Relaxed structures from a DFT study of atomic F adsorbed on Mo(110) precovered with 8.0 O per nm²

They can include metastable forms and reference structures, such as a clean host or a free molecule. Learned potentials proposed many of the starting structures, and made any amorphous part.

A slab (FMo64O9), relaxed in rev-vdW-DF2 with the first 32 atoms held:
74
Lattice="10.9074 0 0 -3.6358 10.2836 0 0 0 22.5" pbc="T T F"
Mo 0 0 6
Mo 2.727 0 6
Mo 5.454 0 6
Mo 8.181 0 6
Mo -0.909 2.571 6
Mo 1.818 2.571 6
Mo 4.545 2.571 6
Mo 7.272 2.571 6
Mo -1.818 5.142 6
Mo 0.909 5.142 6
Mo 3.636 5.142 6
Mo 6.363 5.142 6
Mo -2.727 7.713 6
Mo 0 7.713 6
Mo 2.727 7.713 6
Mo 5.454 7.713 6
Mo 0.909 1.285 8.226
Mo 3.636 1.285 8.226
Mo 6.363 1.285 8.226
Mo 9.089 1.285 8.226
Mo 0 3.856 8.226
Mo 2.727 3.856 8.226
Mo 5.454 3.856 8.226
Mo 8.181 3.856 8.226
Mo -0.909 6.427 8.226
Mo 1.818 6.427 8.226
Mo 4.545 6.427 8.226
Mo 7.272 6.427 8.226
Mo -1.818 8.998 8.226
Mo 0.909 8.998 8.226
Mo 3.636 8.998 8.226
Mo 6.363 8.998 8.226
Mo -0.88 2.568 10.434
Mo 4.564 2.568 10.446
Mo -0.011 7.701 10.421
Mo 2.725 7.708 10.418
Mo 5.456 7.702 10.414
Mo 8.174 7.707 10.416
Mo 1.818 2.561 10.498
Mo 7.268 2.559 10.505
Mo 0.916 5.14 10.499
Mo 3.638 5.145 10.479
Mo 6.373 5.148 10.509
Mo 9.086 5.14 10.486
Mo -0.921 10.276 10.5
Mo 1.815 10.254 10.48
Mo 4.532 10.274 10.49
Mo 7.27 10.26 10.48
Mo 3.713 1.316 12.64
Mo 9.166 1.316 12.623
Mo -0.981 6.453 12.621
Mo 8.305 3.725 12.682
Mo 2.848 3.791 12.7
Mo 5.451 3.836 12.691
Mo -0.02 3.862 12.692
Mo 4.456 6.436 12.658
Mo 1.719 6.462 12.675
Mo 7.178 6.466 12.691
Mo 1.012 8.945 12.677
Mo 6.47 8.916 12.673
Mo -1.72 8.976 12.669
Mo 3.738 8.969 12.666
Mo 0.83 1.331 12.845
Mo 6.268 1.31 12.832
O 0.318 5.515 13.832
O 3.075 5.509 13.836
O 5.805 5.489 13.833
O -0.342 10.008 13.806
O 5.118 10.012 13.788
O 1.377 2.908 13.89
O 6.844 2.887 13.89
O -3.091 9.924 13.86
O 2.37 9.911 13.87
F 8.464 5.546 14.114

A slab (FMo64O9), relaxed in rev-vdW-DF2 with the first 32 atoms held:
74
Lattice="10.9074 0 0 -3.6358 10.2836 0 0 0 22.5" pbc="T T F"
Mo 0 0 6
Mo 2.727 0 6
Mo 5.454 0 6
Mo 8.181 0 6
Mo -0.909 2.571 6
Mo 1.818 2.571 6
Mo 4.545 2.571 6
Mo 7.272 2.571 6
Mo -1.818 5.142 6
Mo 0.909 5.142 6
Mo 3.636 5.142 6
Mo 6.363 5.142 6
Mo -2.727 7.713 6
Mo 0 7.713 6
Mo 2.727 7.713 6
Mo 5.454 7.713 6
Mo 0.909 1.285 8.226
Mo 3.636 1.285 8.226
Mo 6.363 1.285 8.226
Mo 9.089 1.285 8.226
Mo 0 3.856 8.226
Mo 2.727 3.856 8.226
Mo 5.454 3.856 8.226
Mo 8.181 3.856 8.226
Mo -0.909 6.427 8.226
Mo 1.818 6.427 8.226
Mo 4.545 6.427 8.226
Mo 7.272 6.427 8.226
Mo -1.818 8.998 8.226
Mo 0.909 8.998 8.226
Mo 3.636 8.998 8.226
Mo 6.363 8.998 8.226
Mo 0.019 -0.001 10.44
Mo 2.698 0.012 10.418
Mo 6.333 5.163 10.435
Mo -0.01 7.731 10.436
Mo 1.807 10.275 10.434
Mo 4.54 10.278 10.428
Mo 1.832 2.562 10.466
Mo 4.527 2.57 10.495
Mo 7.253 2.572 10.493
Mo 9.995 2.565 10.496
Mo 0.92 5.138 10.452
Mo 3.619 5.138 10.491
Mo 9.077 5.158 10.49
Mo -2.733 7.736 10.5
Mo 2.738 7.702 10.51
Mo 5.453 7.731 10.499
Mo 0.797 9.06 12.571
Mo 0.948 1.248 12.683
Mo 3.701 1.29 12.672
Mo 6.446 1.281 12.671
Mo 9.149 1.277 12.675
Mo 0.017 3.849 12.666
Mo 5.446 3.912 12.675
Mo 8.01 3.963 12.696
Mo -0.902 6.38 12.669
Mo 4.59 6.375 12.722
Mo 7.206 6.393 12.69
Mo 1.712 6.497 12.698
Mo -1.798 8.957 12.705
Mo 3.572 9.062 12.693
Mo 6.225 9.11 12.679
Mo 2.552 3.898 12.83
O -0.386 2.229 13.829
O 5.078 2.321 13.817
O 7.806 2.254 13.839
O -1.345 4.769 13.83
O -2.358 7.317 13.823
O 2.117 8.167 13.811
O 2.358 2.211 13.885
O 3.12 5.503 13.868
O 4.962 8.057 13.862
F -2.951 9.876 14.209

A slab (FMo64O9), relaxed in rev-vdW-DF2 with the first 32 atoms held:
74
Lattice="10.9074 0 0 -3.6358 10.2836 0 0 0 22.5" pbc="T T F"
Mo 0 0 6
Mo 2.727 0 6
Mo 5.454 0 6
Mo 8.181 0 6
Mo -0.909 2.571 6
Mo 1.818 2.571 6
Mo 4.545 2.571 6
Mo 7.272 2.571 6
Mo -1.818 5.142 6
Mo 0.909 5.142 6
Mo 3.636 5.142 6
Mo 6.363 5.142 6
Mo -2.727 7.713 6
Mo 0 7.713 6
Mo 2.727 7.713 6
Mo 5.454 7.713 6
Mo 0.909 1.285 8.226
Mo 3.636 1.285 8.226
Mo 6.363 1.285 8.226
Mo 9.089 1.285 8.226
Mo 0 3.856 8.226
Mo 2.727 3.856 8.226
Mo 5.454 3.856 8.226
Mo 8.181 3.856 8.226
Mo -0.909 6.427 8.226
Mo 1.818 6.427 8.226
Mo 4.545 6.427 8.226
Mo 7.272 6.427 8.226
Mo -1.818 8.998 8.226
Mo 0.909 8.998 8.226
Mo 3.636 8.998 8.226
Mo 6.363 8.998 8.226
Mo -0.9 2.565 10.448
Mo 4.542 2.569 10.436
Mo 0 7.717 10.42
Mo 2.726 7.711 10.429
Mo 5.455 7.705 10.417
Mo 8.174 7.708 10.412
Mo 1.806 2.562 10.494
Mo 7.275 2.576 10.504
Mo 0.911 5.14 10.503
Mo 3.645 5.141 10.486
Mo -1.825 5.173 10.457
Mo 6.37 5.156 10.503
Mo -0.92 10.272 10.506
Mo 1.808 10.281 10.491
Mo 4.539 10.282 10.512
Mo 7.274 10.258 10.474
Mo -0.993 6.459 12.616
Mo 3.683 1.303 12.684
Mo 9.106 1.322 12.684
Mo 6.246 1.377 12.721
Mo 2.813 3.752 12.689
Mo 5.376 3.833 12.694
Mo 8.262 3.764 12.671
Mo -0.059 3.88 12.687
Mo 1.722 6.471 12.677
Mo 4.451 6.477 12.678
Mo 7.188 6.454 12.692
Mo 6.467 8.939 12.664
Mo -1.72 8.981 12.668
Mo 1.031 8.96 12.691
Mo 3.752 8.969 12.686
Mo 0.811 1.33 12.802
O 5.829 5.4 13.824
O 0.318 5.524 13.82
O 3.081 5.504 13.817
O 2.385 9.936 13.845
O 5.142 9.943 13.822
O -0.348 10.002 13.83
O 7.717 2.232 13.889
O 1.327 2.928 13.874
O -3.079 9.937 13.855
F 8.454 5.589 14.155

A slab (FMo64O9), relaxed in rev-vdW-DF2 with the first 32 atoms held:
74
Lattice="10.9074 0 0 -3.6358 10.2836 0 0 0 22.5" pbc="T T F"
Mo 0 0 6
Mo 2.727 0 6
Mo 5.454 0 6
Mo 8.181 0 6
Mo -0.909 2.571 6
Mo 1.818 2.571 6
Mo 4.545 2.571 6
Mo 7.272 2.571 6
Mo -1.818 5.142 6
Mo 0.909 5.142 6
Mo 3.636 5.142 6
Mo 6.363 5.142 6
Mo -2.727 7.713 6
Mo 0 7.713 6
Mo 2.727 7.713 6
Mo 5.454 7.713 6
Mo 0.909 1.285 8.226
Mo 3.636 1.285 8.226
Mo 6.363 1.285 8.226
Mo 9.089 1.285 8.226
Mo 0 3.856 8.226
Mo 2.727 3.856 8.226
Mo 5.454 3.856 8.226
Mo 8.181 3.856 8.226
Mo -0.909 6.427 8.226
Mo 1.818 6.427 8.226
Mo 4.545 6.427 8.226
Mo 7.272 6.427 8.226
Mo -1.818 8.998 8.226
Mo 0.909 8.998 8.226
Mo 3.636 8.998 8.226
Mo 6.363 8.998 8.226
Mo 10.887 0.001 10.42
Mo 3.606 5.146 10.422
Mo -0.915 10.278 10.437
Mo 1.826 10.275 10.437
Mo 4.555 10.28 10.426
Mo 1.801 2.56 10.497
Mo 4.533 2.569 10.487
Mo 7.26 2.572 10.509
Mo 9.999 2.557 10.468
Mo -1.811 5.144 10.454
Mo 0.889 5.135 10.494
Mo 6.35 5.158 10.492
Mo -0.006 7.719 10.521
Mo 2.733 7.714 10.486
Mo 5.439 7.725 10.475
Mo 8.163 7.743 10.458
Mo 0.993 1.33 12.643
Mo -1.899 9.033 12.613
Mo 3.751 1.268 12.68
Mo 6.477 1.255 12.699
Mo 9.164 1.261 12.667
Mo 2.736 3.9 12.67
Mo 5.292 3.949 12.702
Mo 8.192 3.897 12.668
Mo 1.877 6.361 12.689
Mo 4.483 6.386 12.676
Mo 7.26 6.389 12.669
Mo -1.019 6.509 12.715
Mo 6.32 9.05 12.695
Mo 0.819 9.06 12.708
Mo 3.55 9.073 12.672
Mo -0.154 3.928 12.821
O 5.114 2.243 13.843
O 7.841 2.248 13.831
O 2.384 2.308 13.819
O 6.815 4.785 13.843
O 5.751 7.392 13.807
O -0.578 8.139 13.849
O 2.262 8.091 13.829
O -0.365 2.232 13.855
O 0.387 5.527 13.865
F -3.171 9.379 14.281
